Relaxed structures from a DFT study of these cases:
- a 2-atom Cu cluster on monolayer 1T-SnS2
- a single Cu adatom on monolayer 1T-SnS2
- a 3-atom Cu cluster on monolayer 1T-SnS2
- a 4-atom Cu cluster on monolayer 1T-SnS2
- a 5-atom Cu cluster on monolayer 1T-SnS2
- a 6-atom Cu cluster on monolayer 1T-SnS2

They can include metastable forms and reference structures, such as a clean host or a free molecule. Learned potentials proposed many of the starting structures, and made any amorphous part.

A slab (Cu6S32Sn16), relaxed in r2SCAN+rVV10:
54
Lattice="14.6212 0 0 7.3106 12.6623 0 0 0 21.4" pbc="T T F"
S 18.271 8.066 1.411
S 16.377 11.857 1.732
S 20.157 11.861 1.759
S 7.516 8.342 1.918
S 14.432 8.333 1.933
S 3.639 2.08 2.04
S 7.29 2.11 2.034
S 10.991 2.22 2.02
S 5.526 5.231 2.011
S 14.618 2.137 2.076
S 16.384 5.232 2.059
S 9.171 5.291 2.063
S 12.796 5.293 2.109
S 10.99 8.446 2.125
S 9.155 11.587 2.062
S 12.779 11.598 2.075
Sn 16.538 9.49 2.63
Sn 20.008 9.489 2.695
Sn 10.92 0.076 3.296
Sn 3.654 6.27 3.384
Sn 0.011 0 3.457
Sn 3.659 0.003 3.546
Sn 1.834 3.137 3.547
Sn 5.478 3.136 3.505
Sn 9.111 3.189 3.511
Sn 7.338 6.306 3.498
Sn 14.611 12.66 3.516
Sn 12.804 3.209 3.568
Sn 10.974 6.342 3.587
Sn 14.611 6.325 3.578
Sn 9.162 9.492 3.559
Sn 12.812 9.521 3.596
S 9.142 1.092 4.908
S 3.662 4.196 4.946
S 1.815 1.042 4.99
S 12.794 0.952 4.976
S 5.485 1.064 4.994
S 7.312 4.223 4.979
S 10.953 4.223 5.028
S 14.623 4.209 5.043
S 9.106 7.384 5.024
S 10.959 10.563 5.027
S 5.405 7.109 5.094
S 16.579 7.216 5.111
S 12.819 7.393 5.052
Cu 16.448 9.454 5.144
S 14.513 10.639 5.081
S 7.452 10.701 5.147
S 18.194 10.894 5.065
Cu 5.71 9.305 5.213
Cu 20.052 11.564 6.178
Cu 18.345 8.195 6.296
Cu 17.901 10.396 7.149
Cu 19.934 9.474 7.641

A slab (Cu6S32Sn16), relaxed in r2SCAN+rVV10:
54
Lattice="14.6212 0 0 7.3106 12.6623 0 0 0 21.4" pbc="T T F"
S 16.126 11.822 1.389
S 18.482 8.254 1.735
S 20.351 11.546 1.735
S 10.965 2.324 1.943
S 14.421 8.309 1.904
S 3.635 2.136 2.048
S 7.392 8.364 2.028
S 9.146 11.625 2.044
S 12.729 11.591 2.016
S 14.623 2.125 2.081
S 7.307 2.189 2.064
S 5.51 5.263 2.08
S 9.155 5.265 2.112
S 12.786 5.253 2.132
S 16.423 5.264 2.06
S 10.959 8.407 2.073
Sn 16.488 9.581 2.629
Sn 18.219 12.584 2.634
Sn 5.56 9.496 3.289
Sn 7.258 0.03 3.382
Sn 3.633 0.018 3.515
Sn 14.621 0.01 3.522
Sn 18.267 6.32 3.452
Sn 9.169 9.51 3.522
Sn 12.762 9.487 3.503
Sn 12.807 3.138 3.6
Sn 1.828 3.16 3.553
Sn 5.455 3.171 3.552
Sn 9.14 3.179 3.584
Sn 7.346 6.299 3.571
Sn 10.972 6.321 3.592
Sn 14.612 6.316 3.56
S 7.327 10.532 4.911
S 1.833 1.048 5
S 5.464 1.058 4.951
S 3.653 4.239 4.991
S 7.299 4.226 5.048
S 14.636 4.225 5.03
S 5.389 7.436 4.975
S 9.145 7.396 5.035
S 12.812 7.418 5.025
S 10.971 10.549 4.988
S 8.926 1.032 5.112
S 12.925 1.108 5.09
S 10.963 4.198 5.056
S 16.51 7.217 5.115
Cu 16.278 9.45 5.149
S 18.593 10.449 5.072
S 14.46 10.746 5.068
Cu 10.937 0.031 5.151
Cu 18.317 8.499 6.205
Cu 16.204 11.688 6.306
Cu 18.337 10.982 7.157
Cu 16.535 9.646 7.611

A slab (Cu6S32Sn16), relaxed in r2SCAN+rVV10:
54
Lattice="14.6212 0 0 7.3106 12.6623 0 0 0 21.4" pbc="T T F"
S 14.313 2.324 1.36
S 9.17 11.233 1.36
S 3.978 2.296 1.461
S 19.927 11.505 1.896
S 9.131 5.272 2.045
S 12.778 5.309 2.048
S 16.434 5.414 1.958
S 10.987 8.412 2.049
S 12.906 11.525 1.958
S 7.347 2.111 2.07
S 10.945 2.086 2.061
S 5.502 5.308 2.071
S 7.28 8.437 2.062
S 14.596 8.427 2.096
S 18.233 8.411 2.063
S 16.4 11.584 2.063
Sn 0.139 0.08 2.402
Sn 3.525 0.074 2.655
Sn 1.827 3.015 2.654
Sn 5.48 3.164 3.494
Sn 12.78 3.199 3.456
Sn 10.947 6.321 3.538
Sn 20.053 9.439 3.483
Sn 9.161 9.469 3.458
Sn 16.417 9.478 3.543
Sn 18.201 12.647 3.483
Sn 7.279 0.015 3.564
Sn 9.124 3.182 3.554
Sn 3.652 6.296 3.564
Sn 7.317 6.311 3.554
Sn 14.604 6.323 3.576
Sn 12.778 9.486 3.576
Cu 1.682 0.971 4.281
Cu 21.362 12.333 4.806
S 9.159 1.026 5.003
S 7.307 4.219 5
S 10.952 4.227 4.973
S 5.468 7.419 5.003
S 9.137 7.371 4.974
S 12.781 7.379 5.017
S 16.45 7.38 5.019
S 14.617 10.556 5.018
S 18.314 10.574 4.967
S 5.607 1.149 5.059
S 3.799 4.281 5.059
S 14.478 4.256 5.06
S 10.926 10.41 5.06
S 12.63 1.293 5.184
S 7.435 10.292 5.185
Cu 16.469 3.233 5.259
Cu 11.034 12.646 5.26
Cu 14.67 1.623 6.069
Cu 8.739 11.894 6.071
S 2.161 1.248 6.612

A slab (Cu6S32Sn16), relaxed in PBEsol:
54
Lattice="14.5828 0 0 7.2914 12.629 0 0 0 21.3437" pbc="T T F"
S 3.58 2.363 1.814
S 8.915 11.424 1.816
S 12.944 11.456 1.843
S 7.306 2.114 2.007
S 10.908 2.108 1.966
S 14.613 2.09 1.983
S 5.505 5.306 1.99
S 9.136 5.266 2.012
S 12.736 5.292 1.985
S 16.386 5.254 2.025
S 7.31 8.417 2.028
S 10.943 8.422 2.05
S 18.222 8.422 1.975
S 14.56 8.452 2
S 20.008 11.545 1.955
S 16.42 11.589 1.953
Sn 3.615 0.019 2.724
Sn 12.708 3.127 3.426
Sn 16.379 3.159 3.449
Sn 3.695 6.359 3.417
Sn 14.542 6.372 3.413
Sn 16.407 9.521 3.44
Sn 14.638 12.613 3.439
Sn 21.797 12.578 3.403
Sn 10.934 0.003 3.464
Sn 5.523 3.166 3.488
Sn 9.124 3.177 3.496
Sn 7.312 6.317 3.502
Sn 10.936 6.31 3.509
Sn 5.476 9.459 3.475
Sn 9.122 9.466 3.533
Sn 12.736 9.486 3.539
S 9.142 1.048 4.936
S 12.744 1.008 4.933
S 7.266 10.544 4.948
S 14.602 10.533 4.948
S 18.229 10.511 4.936
S 1.683 1.023 4.994
S 7.35 4.237 4.99
S 10.937 4.199 4.968
S 14.497 4.225 5.004
S 3.687 4.277 5.021
S 16.415 7.298 4.997
S 5.462 7.391 4.963
S 9.118 7.355 4.991
S 12.781 7.357 4.975
S 5.697 1.05 5.116
S 10.935 10.389 5.093
Cu 10.986 12.624 5.221
Cu 16.429 5.42 6.153
Cu 15.451 3.312 6.731
Cu 4.637 1.753 6.837
Cu 2.327 1.45 7.001
Cu 3.189 3.613 7.044

A slab (Cu6S32Sn16), relaxed in rev-vdW-DF2:
54
Lattice="14.7316 0 0 7.3658 12.7579 0 0 0 21.5616" pbc="T T F"
S 3.61 2.384 1.802
S 9.002 11.535 1.835
S 13.088 11.566 1.856
S 7.385 2.134 2.032
S 11.017 2.131 1.997
S 14.749 2.109 1.996
S 9.232 5.316 2.042
S 12.863 5.347 2.01
S 16.552 5.315 2.04
S 5.563 5.371 2.011
S 14.71 8.536 2.022
S 18.411 8.513 1.999
S 16.592 11.713 1.984
S 20.208 11.663 1.986
S 7.382 8.502 2.064
S 11.057 8.505 2.078
Sn 3.658 0.018 2.726
Sn 3.733 6.429 3.445
Sn 14.691 6.439 3.443
Sn 22.02 12.705 3.436
Sn 11.046 0.005 3.509
Sn 5.575 3.197 3.517
Sn 9.215 3.209 3.541
Sn 12.836 3.159 3.463
Sn 16.546 3.188 3.453
Sn 7.388 6.38 3.543
Sn 5.53 9.556 3.521
Sn 16.575 9.624 3.472
Sn 14.785 12.743 3.479
Sn 11.046 6.374 3.553
Sn 9.218 9.562 3.573
Sn 12.868 9.584 3.575
S 1.698 1.043 5.033
S 12.876 1.019 4.983
S 9.237 1.058 4.994
S 11.049 4.242 5.022
S 7.422 4.282 5.041
S 14.657 4.263 5.042
S 9.209 7.429 5.046
S 12.916 7.43 5.024
S 16.581 7.375 5.038
S 5.514 7.462 5.014
S 14.75 10.639 4.999
S 18.414 10.618 4.991
S 7.344 10.652 5
S 3.707 4.319 5.054
S 11.049 10.484 5.147
S 5.763 1.063 5.187
Cu 11.1 12.754 5.256
Cu 16.603 5.5 6.267
Cu 15.597 3.376 6.846
Cu 4.676 1.748 6.947
Cu 2.332 1.47 7.084
Cu 3.224 3.648 7.122

A slab (Cu6S32Sn16), relaxed in PBEsol:
54
Lattice="14.5828 0 0 7.2914 12.629 0 0 0 21.3437" pbc="T T F"
S 16.132 11.694 1.539
S 20.326 11.546 1.662
S 18.36 8.251 1.757
S 10.943 2.384 1.888
S 14.359 8.269 1.924
S 3.634 2.13 2.034
S 5.498 5.244 2.048
S 7.397 8.332 1.95
S 10.935 8.383 2.044
S 9.139 11.594 2.009
S 12.723 11.554 2.019
S 14.598 2.13 2.052
S 7.298 2.168 2.05
S 12.752 5.242 2.1
S 9.122 5.251 2.091
S 16.382 5.253 2.051
Sn 18.235 12.618 2.606
Sn 16.412 9.492 2.882
Sn 5.578 9.472 3.177
Sn 7.251 0.032 3.406
Sn 3.654 6.295 3.434
Sn 0.022 0.015 3.487
Sn 3.636 0.015 3.509
Sn 1.83 3.155 3.545
Sn 5.45 3.162 3.542
Sn 12.716 9.442 3.503
Sn 9.146 9.482 3.489
Sn 9.121 3.176 3.571
Sn 12.778 3.151 3.574
Sn 7.32 6.287 3.558
Sn 10.935 6.303 3.579
Sn 14.552 6.288 3.556
S 18.455 10.475 4.763
S 5.362 7.491 4.934
S 7.272 10.492 4.862
S 1.832 1.044 4.997
S 5.457 1.059 4.967
S 3.652 4.237 4.994
S 7.276 4.21 5.044
S 14.601 4.205 5.035
S 9.113 7.391 5.022
S 12.752 7.383 5.039
S 10.927 10.52 4.985
Cu 10.977 0.104 5.124
S 8.94 1 5.113
S 12.93 1.13 5.09
S 10.932 4.189 5.051
S 16.459 7.092 5.211
S 14.327 10.742 5.186
Cu 15.836 9.18 5.436
Cu 18.171 8.564 6.003
Cu 16.282 11.535 6.137
Cu 18.505 10.909 6.899
Cu 16.713 9.695 7.677

A slab (Cu6S32Sn16), relaxed in rev-vdW-DF2:
54
Lattice="14.7316 0 0 7.3658 12.7579 0 0 0 21.5616" pbc="T T F"
S 16.285 11.819 1.533
S 20.536 11.649 1.688
S 18.561 8.337 1.78
S 11.054 2.408 1.906
S 14.51 8.359 1.949
S 7.468 8.421 1.983
S 9.237 11.715 2.035
S 12.851 11.672 2.042
S 3.67 2.149 2.057
S 14.749 2.149 2.077
S 7.374 2.191 2.073
S 5.555 5.296 2.076
S 9.216 5.309 2.111
S 12.88 5.298 2.13
S 16.551 5.312 2.077
S 11.042 8.471 2.068
Sn 18.41 12.739 2.625
Sn 16.583 9.602 2.906
Sn 5.631 9.567 3.225
Sn 7.327 0.029 3.435
Sn 0.02 0.012 3.521
Sn 3.674 0.015 3.545
Sn 3.692 6.365 3.47
Sn 12.842 9.535 3.535
Sn 9.238 9.581 3.528
Sn 1.85 3.189 3.578
Sn 5.505 3.193 3.576
Sn 9.215 3.214 3.596
Sn 12.908 3.179 3.607
Sn 7.399 6.35 3.592
Sn 11.044 6.37 3.616
Sn 14.699 6.355 3.593
S 7.352 10.599 4.916
S 18.657 10.578 4.859
S 1.849 1.055 5.039
S 5.514 1.07 5.013
S 3.691 4.279 5.039
S 5.422 7.553 4.991
S 11.038 10.623 5.033
S 13.062 1.14 5.135
S 11.043 4.229 5.095
S 14.745 4.246 5.078
S 7.352 4.252 5.088
S 9.206 7.466 5.073
S 12.878 7.458 5.088
Cu 11.073 0.113 5.18
S 9.021 1.016 5.169
S 14.479 10.844 5.226
S 16.623 7.173 5.253
Cu 16.021 9.29 5.516
Cu 18.379 8.651 6.129
Cu 16.426 11.676 6.266
Cu 18.689 11.046 7.025
Cu 16.874 9.801 7.809
